Relaxed structures: GaAs0.875P0.125/In0.375Ga0.625P on In0.375Ga0.625P(001)

Each layer is strained to the substrate's lattice, and an alloy is one quasirandom cell.

Bulk GaAs0.875P0.125, strained in its (001) plane (GaAs0.875P0.125), relaxed in r2SCAN+rVV10:
{"group": "C2", "cell": {"a": 11.208, "b": 11.208, "c": 11.28, "beta": 90.0}, "sites": [["As", "4c", 0.124, 0.6251, 0.6261], ["As", "4c", 0.1248, 0.874, 0.3738], ["As", "4c", 0.1249, 0.3759, 0.8761], ["As", "4c", 0.1252, 0.376, 0.374], ["As", "4c", 0.1252, 0.8741, 0.8761], ["As", "4c", 0.126, 0.1252, 0.1239], ["As", "4c", 0.126, 0.1248, 0.6261], ["Ga", "2a", 0, 0.5055, 0], ["Ga", "2a", 0, 0.9998, 0], ["Ga", "2b", 0, 0.5, 0.5], ["Ga", "2b", 0, 0.999, 0.5], ["Ga", "4c", 0.0004, 0.2506, 0.2492], ["Ga", "4c", 0.0027, 0.7472, 0.2463], ["Ga", "4c", 0.2466, 0.5024, 0.2456], ["Ga", "4c", 0.2471, 0.7473, 0.0035], ["Ga", "4c", 0.2495, 0.7504, 0.5007], ["Ga", "4c", 0.2499, 0.4999, 0.7501], ["P", "4c", 0.1239, 0.6249, 0.1238]]}

A superlattice of the two layers (21 As, 39 Ga, 9 In and 27 P atoms), relaxed in r2SCAN:
96
Lattice="7.9253 0 0 0 7.9253 0 0 0 33.7379" pbc="T T T"
Ga 4.008 4.001 0.741
Ga 7.88 4.001 0.705
Ga 3.968 7.88 0.672
Ga 7.921 7.882 0.658
As 1.972 3.987 2.097
P 5.953 3.988 2.101
As 1.977 7.897 2.083
As 5.95 7.898 2.09
Ga 1.974 1.979 3.484
Ga 5.952 2.024 3.45
Ga 1.978 5.943 3.525
Ga 5.949 5.901 3.491
As 3.97 1.986 4.888
As 7.918 1.986 4.913
As 3.971 5.938 4.917
As 7.918 5.938 4.924
Ga 3.97 0.005 6.32
Ga 0.001 3.968 6.345
Ga 3.963 3.956 6.327
Ga 7.919 7.919 6.335
As 1.99 3.969 7.756
As 5.936 3.97 7.755
As 1.988 7.917 7.752
As 5.938 7.916 7.752
Ga 5.944 1.978 9.148
Ga 1.981 1.985 9.16
Ga 2.026 5.939 9.202
Ga 5.901 5.946 9.194
As 3.97 1.979 10.563
As 7.917 1.987 10.573
P 3.97 5.942 10.574
As 7.919 5.938 10.585
Ga 4.004 3.998 11.944
Ga 3.965 7.886 11.942
Ga 7.923 0.006 11.987
Ga 7.879 3.957 12.014
As 1.993 0.007 13.386
As 5.931 0.005 13.386
As 2.008 3.955 13.352
P 5.913 3.958 13.351
Ga 5.924 5.884 14.724
Ga 2.012 1.998 14.811
Ga 5.912 2.041 14.767
Ga 1.996 5.928 14.765
As 7.913 5.864 16.107
As 7.914 2.072 16.173
As 3.971 5.937 16.181
As 3.974 1.981 16.273
Ga 7.924 4.007 17.646
Ga 3.963 4.005 17.652
Ga 3.976 7.875 17.662
In 7.913 7.895 17.688
P 1.983 4.057 18.97
P 5.942 4.058 18.973
P 2.098 7.823 19.08
P 5.827 7.824 19.104
In 2.024 2.013 20.457
In 5.902 2.02 20.466
Ga 2.017 5.903 20.453
Ga 5.909 5.899 20.463
P 0.002 5.936 21.739
P 0.003 1.973 21.918
P 3.961 5.83 21.86
P 3.96 2.088 22.043
In 0.001 4 23.373
Ga 3.961 4 23.379
In 0 7.874 23.377
In 3.963 7.881 23.376
P 2.088 3.982 24.812
P 5.837 3.982 24.812
P 1.984 7.918 24.93
P 5.942 7.918 24.93
Ga 2.018 2.023 26.185
Ga 5.907 2.022 26.187
Ga 2.018 5.914 26.178
Ga 5.907 5.915 26.181
P 0.002 5.838 27.417
P 0.002 2.101 27.466
P 3.96 5.944 27.538
P 3.961 1.986 27.588
Ga 0.001 4.004 28.871
Ga 3.962 3.999 28.891
In 0.007 7.904 28.853
Ga 3.958 7.891 28.899
P 1.978 4.055 30.208
P 5.947 4.056 30.204
P 2.069 7.834 30.307
P 5.858 7.832 30.282
In 1.998 2.014 31.694
In 5.927 2.001 31.671
Ga 1.996 5.913 31.679
Ga 5.929 5.924 31.661
P 3.972 5.911 33.044
P 7.916 5.93 33.009
P 3.973 2.002 33.231
P 7.915 1.991 33.194
